Relaxed structures: Pm-3m MgAg(100) on F-43m BN(110)

5 cells of MgAg(100) on 6 of BN(110), with [02-1] along [001]; the film is strained by +4.2% and −1.7% in the plane and −1.3% along its normal. The learned potential PET-MAD placed the film on the substrate, for up to three pairs of terminations. DFT then relaxed up to 6 Å on each side of the interface, with the rest of the substrate held and the rest of the film rigid, and the same atoms of each slab alone.

The interface (20 Ag, 66 B, 20 Mg and 66 N atoms), relaxed in r2SCAN+rVV10:
172
Lattice="0 7.2211 0 -7.6592 0 0 0 0 40.32" pbc="T T F"
N -6.383 2.765 7.134
N -3.83 2.765 7.134
N -1.277 2.765 7.134
N -6.383 6.375 7.134
N -3.83 6.375 7.134
N -1.277 6.375 7.134
B -5.107 3.421 7.353
B -2.554 3.421 7.353
B -0.001 3.421 7.353
B -5.107 7.031 7.353
B -2.554 7.031 7.353
B -0.001 7.031 7.353
N -5.106 0.923 8.374
N -2.553 0.923 8.374
N 0 0.923 8.374
B -6.383 1.801 8.357
B -3.83 1.801 8.357
B -1.277 1.801 8.357
N -5.106 4.534 8.374
N -2.553 4.534 8.374
N 0 4.534 8.374
B -6.383 5.412 8.357
B -3.83 5.412 8.357
B -1.277 5.412 8.357
N -6.383 2.706 9.682
N -3.83 2.706 9.682
N -1.277 2.706 9.682
B -5.106 3.607 9.698
B -2.553 3.607 9.698
B 0 3.607 9.698
N -6.383 6.317 9.682
N -3.83 6.317 9.682
N -1.277 6.317 9.682
B -5.106 7.217 9.698
B -2.553 7.217 9.698
B 0 7.217 9.698
N -5.106 0.903 10.95
N -2.553 0.903 10.95
N 0 0.903 10.95
B -6.383 1.805 10.95
B -3.83 1.805 10.95
B -1.276 1.805 10.95
N -5.106 4.513 10.95
N -2.553 4.513 10.95
N 0 4.513 10.95
B -6.383 5.416 10.95
B -3.83 5.416 10.95
B -1.276 5.416 10.95
B -5.106 0 12.227
B -2.553 0 12.227
B 0 0 12.227
N -6.383 2.708 12.227
N -3.83 2.708 12.227
N -1.276 2.708 12.227
B -5.106 3.611 12.227
B -2.553 3.611 12.227
B 0 3.611 12.227
N -6.383 6.319 12.227
N -3.83 6.319 12.227
N -1.276 6.319 12.227
N -5.106 0.903 13.503
N -2.553 0.903 13.503
N 0 0.903 13.503
B -6.383 1.805 13.503
B -3.83 1.805 13.503
B -1.276 1.805 13.503
N -5.106 4.513 13.503
N -2.553 4.513 13.503
N 0 4.513 13.503
B -6.383 5.416 13.503
B -3.83 5.416 13.503
B -1.276 5.416 13.503
B -5.106 0 14.78
B -2.553 0 14.78
B 0 0 14.78
N -6.383 2.708 14.78
N -3.83 2.708 14.78
N -1.276 2.708 14.78
B -5.106 3.611 14.78
B -2.553 3.611 14.78
B 0 3.611 14.78
N -6.383 6.319 14.78
N -3.83 6.319 14.78
N -1.276 6.319 14.78
N -5.106 0.903 16.056
N -2.553 0.903 16.056
N 0 0.903 16.056
B -6.383 1.805 16.056
B -3.83 1.805 16.056
B -1.276 1.805 16.056
N -5.106 4.513 16.056
N -2.553 4.513 16.056
N 0 4.513 16.056
B -6.383 5.416 16.056
B -3.83 5.416 16.056
B -1.276 5.416 16.056
N -6.381 2.711 17.338
N -3.829 2.703 17.324
N -1.281 2.699 17.326
B -5.108 3.606 17.321
B -2.553 3.597 17.308
B -0.002 3.604 17.334
N -6.386 6.319 17.331
N -3.829 6.315 17.33
N -1.276 6.316 17.325
B -7.654 7.217 17.306
B -2.557 7.211 17.318
B -5.108 0.002 17.351
N -7.652 0.94 18.611
N -5.104 0.901 18.643
N -2.56 0.9 18.629
B -3.844 1.778 18.642
B -1.283 1.793 18.629
N -5.109 4.536 18.627
N -2.546 4.524 18.611
N -0.008 4.518 18.627
B -3.83 5.414 18.631
B -1.265 5.399 18.625
B -6.36 1.806 18.663
B -6.396 5.42 18.655
B -2.562 3.428 19.63
B -7.651 7.067 19.601
B -5.094 3.463 19.692
B -2.55 7.032 19.689
B -0.018 3.515 19.803
N -1.302 2.723 19.87
N -6.376 2.787 19.911
N -3.817 2.757 19.862
N -3.794 6.296 19.89
N -6.431 6.363 19.887
N -1.256 6.374 19.869
B -5.107 7.129 19.926
Mg -0.106 6.039 21.755
Mg -1.753 2.129 21.883
Mg -3.555 5.311 21.855
Mg -4.833 0.855 22.093
Mg -6.46 3.358 22.055
Ag -1.19 4.278 23.441
Ag -7.273 1.173 23.509
Ag -2.434 7.205 23.478
Ag -4.022 3.027 23.557
Ag -5.651 5.68 23.615
Mg -4.84 0.701 25.076
Mg -1.793 2.119 25.102
Mg -6.449 3.47 25.079
Mg -3.305 5.091 25.12
Mg -0.28 6.365 25.114
Ag -7.158 1.386 26.697
Ag -4.094 2.83 26.697
Ag -1.031 4.274 26.697
Ag -5.626 5.718 26.697
Ag -2.563 7.163 26.697
Mg -4.861 0.664 28.319
Mg -1.797 2.108 28.319
Mg -6.392 3.552 28.319
Mg -3.329 4.996 28.319
Mg -0.265 6.441 28.319
Ag -7.159 1.386 29.911
Ag -4.095 2.83 29.911
Ag -1.031 4.274 29.911
Ag -5.627 5.718 29.911
Ag -2.563 7.163 29.911
Mg -4.863 0.663 31.555
Mg -1.799 2.107 31.555
Mg -6.394 3.552 31.555
Mg -3.331 4.996 31.555
Mg -0.267 6.44 31.555
Ag -7.162 1.386 33.06
Ag -4.098 2.83 33.06
Ag -1.034 4.275 33.06
Ag -5.63 5.719 33.06
Ag -2.566 7.163 33.06

The strained slab of Pm-3m MgAg(100) alone (20 Ag and 20 Mg atoms), relaxed in r2SCAN+rVV10:
40
Lattice="0 7.2211 0 -7.6592 0 0 0 0 25.6" pbc="T T F"
Mg -4.846 0.589 7.231
Mg -1.782 2.033 7.23
Mg -6.377 3.477 7.231
Mg -3.314 4.922 7.231
Mg -0.249 6.366 7.231
Ag -7.144 1.311 8.743
Ag -4.078 2.754 8.741
Ag -1.016 4.199 8.741
Ag -5.611 5.644 8.741
Ag -2.546 7.088 8.741
Mg -4.845 0.588 10.37
Mg -1.782 2.033 10.37
Mg -6.376 3.477 10.37
Mg -3.313 4.921 10.37
Mg -0.249 6.365 10.37
Ag -7.143 1.311 11.997
Ag -4.079 2.755 11.997
Ag -1.016 4.199 11.997
Ag -5.611 5.643 11.997
Ag -2.547 7.088 11.997
Mg -4.845 0.589 13.619
Mg -1.782 2.033 13.619
Mg -6.377 3.477 13.619
Mg -3.313 4.921 13.619
Mg -0.25 6.366 13.619
Ag -7.143 1.311 15.211
Ag -4.08 2.755 15.211
Ag -1.016 4.199 15.211
Ag -5.612 5.643 15.211
Ag -2.548 7.088 15.211
Mg -4.847 0.588 16.855
Mg -1.784 2.032 16.855
Mg -6.379 3.477 16.855
Mg -3.316 4.921 16.855
Mg -0.252 6.365 16.855
Ag -7.147 1.311 18.36
Ag -4.083 2.755 18.36
Ag -1.019 4.199 18.36
Ag -5.615 5.644 18.36
Ag -2.551 7.088 18.36

The interface (20 Ag, 66 B, 20 Mg and 66 N atoms), relaxed in r2SCAN+rVV10:
172
Lattice="0 7.2211 0 -7.6592 0 0 0 0 40.32" pbc="T T F"
N -6.383 2.765 7.08
N -3.83 2.765 7.08
N -1.277 2.765 7.08
N -6.383 6.375 7.08
N -3.83 6.375 7.08
N -1.277 6.375 7.08
B -5.107 3.421 7.3
B -2.554 3.421 7.3
B -0.001 3.421 7.3
B -5.107 7.031 7.3
B -2.554 7.031 7.3
B -0.001 7.031 7.3
N -5.106 0.923 8.321
N -2.553 0.923 8.321
N 0 0.923 8.321
B -6.383 1.801 8.303
B -3.83 1.801 8.303
B -1.277 1.801 8.303
N -5.106 4.534 8.321
N -2.553 4.534 8.321
N 0 4.534 8.321
B -6.383 5.412 8.303
B -3.83 5.412 8.303
B -1.277 5.412 8.303
N -6.383 2.706 9.628
N -3.83 2.706 9.628
N -1.277 2.706 9.628
B -5.106 3.607 9.644
B -2.553 3.607 9.644
B 0 3.607 9.644
N -6.383 6.317 9.628
N -3.83 6.317 9.628
N -1.277 6.317 9.628
B -5.106 7.217 9.644
B -2.553 7.217 9.644
B 0 7.217 9.644
N -5.106 0.903 10.897
N -2.553 0.903 10.897
N 0 0.903 10.897
B -6.383 1.805 10.897
B -3.83 1.805 10.897
B -1.276 1.805 10.897
N -5.106 4.513 10.897
N -2.553 4.513 10.897
N 0 4.513 10.897
B -6.383 5.416 10.897
B -3.83 5.416 10.897
B -1.276 5.416 10.897
B -5.106 0 12.173
B -2.553 0 12.173
B 0 0 12.173
N -6.383 2.708 12.173
N -3.83 2.708 12.173
N -1.276 2.708 12.173
B -5.106 3.611 12.173
B -2.553 3.611 12.173
B 0 3.611 12.173
N -6.383 6.319 12.173
N -3.83 6.319 12.173
N -1.276 6.319 12.173
N -5.106 0.903 13.45
N -2.553 0.903 13.45
N 0 0.903 13.45
B -6.383 1.805 13.45
B -3.83 1.805 13.45
B -1.276 1.805 13.45
N -5.106 4.513 13.45
N -2.553 4.513 13.45
N 0 4.513 13.45
B -6.383 5.416 13.45
B -3.83 5.416 13.45
B -1.276 5.416 13.45
B -5.106 0 14.726
B -2.553 0 14.726
B 0 0 14.726
N -6.383 2.708 14.726
N -3.83 2.708 14.726
N -1.276 2.708 14.726
B -5.106 3.611 14.726
B -2.553 3.611 14.726
B 0 3.611 14.726
N -6.383 6.319 14.726
N -3.83 6.319 14.726
N -1.276 6.319 14.726
N -5.106 0.903 16.003
N -2.553 0.903 16.003
N 0 0.903 16.003
B -6.383 1.805 16.003
B -3.83 1.805 16.003
B -1.276 1.805 16.003
N -5.106 4.513 16.003
N -2.553 4.513 16.003
N 0 4.513 16.003
B -6.383 5.416 16.003
B -3.83 5.416 16.003
B -1.276 5.416 16.003
N -6.384 2.703 17.279
N -3.834 2.705 17.27
N -1.277 2.701 17.273
B -7.657 3.601 17.264
B -5.109 3.606 17.27
B -2.557 3.599 17.259
N -6.384 6.315 17.273
N -3.829 6.317 17.276
N -1.276 6.314 17.275
B -7.655 7.212 17.259
B -5.108 7.219 17.285
B -2.555 7.212 17.262
N -5.103 0.913 18.591
N -2.554 0.909 18.578
N -0.001 0.922 18.578
B -6.375 1.79 18.602
B -3.836 1.794 18.596
B -1.281 1.789 18.585
N -5.104 4.53 18.576
N -2.554 4.527 18.568
N -0.007 4.522 18.572
B -6.38 5.41 18.599
B -3.833 5.414 18.586
B -1.277 5.395 18.582
B -2.565 3.439 19.603
B -0.009 3.444 19.623
B -7.642 7.042 19.598
B -2.551 7.043 19.631
B -5.1 3.477 19.682
N -6.396 2.772 19.815
N -3.822 2.76 19.804
N -1.292 2.751 19.819
N -3.807 6.34 19.828
N -6.397 6.356 19.802
N -1.264 6.368 19.805
B -5.111 7.108 19.786
Ag -3.877 5.026 21.907
Ag -2.01 1.851 21.989
Ag -5.13 0.697 22.054
Ag -6.504 3.561 22.123
Ag -0.727 6.27 22.135
Mg -7.474 1.303 23.62
Mg -4.274 2.837 23.613
Mg -1.365 4.133 23.602
Mg -5.967 5.718 23.647
Mg -2.899 7.103 23.658
Ag -5.162 0.653 25.198
Ag -2.089 2.044 25.242
Ag -6.677 3.466 25.18
Ag -3.628 4.973 25.238
Ag -0.589 6.362 25.196
Mg -7.459 1.332 26.821
Mg -4.396 2.776 26.821
Mg -1.332 4.22 26.821
Mg -5.927 5.664 26.821
Mg -2.864 7.109 26.821
Ag -5.162 0.61 28.443
Ag -2.098 2.054 28.443
Ag -6.693 3.498 28.443
Ag -3.63 4.942 28.443
Ag -0.566 6.386 28.443
Mg -7.459 1.33 30.017
Mg -4.395 2.775 30.017
Mg -1.331 4.219 30.017
Mg -5.927 5.663 30.017
Mg -2.863 7.107 30.017
Ag -5.161 0.61 31.665
Ag -2.098 2.054 31.665
Ag -6.693 3.498 31.665
Ag -3.63 4.943 31.665
Ag -0.566 6.387 31.665
Mg -7.462 1.332 33.186
Mg -4.398 2.776 33.186
Mg -1.334 4.22 33.186
Mg -5.93 5.664 33.186
Mg -2.866 7.109 33.186

The strained slab of Pm-3m MgAg(100) alone (20 Ag and 20 Mg atoms), relaxed in r2SCAN+rVV10:
40
Lattice="0 7.2211 0 -7.6592 0 0 0 0 25.6" pbc="T T F"
Ag -5.217 0.572 7.251
Ag -2.153 2.016 7.251
Ag -6.749 3.461 7.251
Ag -3.685 4.905 7.251
Ag -0.622 6.349 7.251
Mg -7.514 1.294 8.784
Mg -4.451 2.738 8.784
Mg -1.387 4.182 8.784
Mg -5.983 5.627 8.784
Mg -2.919 7.071 8.784
Ag -5.216 0.572 10.399
Ag -2.153 2.016 10.399
Ag -6.748 3.46 10.399
Ag -3.685 4.904 10.399
Ag -0.621 6.349 10.399
Mg -7.514 1.294 11.988
Mg -4.45 2.738 11.988
Mg -1.386 4.182 11.988
Mg -5.982 5.626 11.988
Mg -2.918 7.071 11.988
Ag -5.216 0.572 13.609
Ag -2.152 2.016 13.609
Ag -6.748 3.46 13.609
Ag -3.684 4.904 13.609
Ag -0.621 6.348 13.609
Mg -7.513 1.292 15.183
Mg -4.449 2.737 15.183
Mg -1.386 4.181 15.183
Mg -5.981 5.625 15.183
Mg -2.918 7.069 15.183
Ag -5.216 0.572 16.831
Ag -2.152 2.016 16.831
Ag -6.748 3.46 16.831
Ag -3.684 4.904 16.831
Ag -0.62 6.349 16.831
Mg -7.516 1.294 18.353
Mg -4.452 2.738 18.353
Mg -1.389 4.182 18.353
Mg -5.984 5.626 18.353
Mg -2.92 7.071 18.353
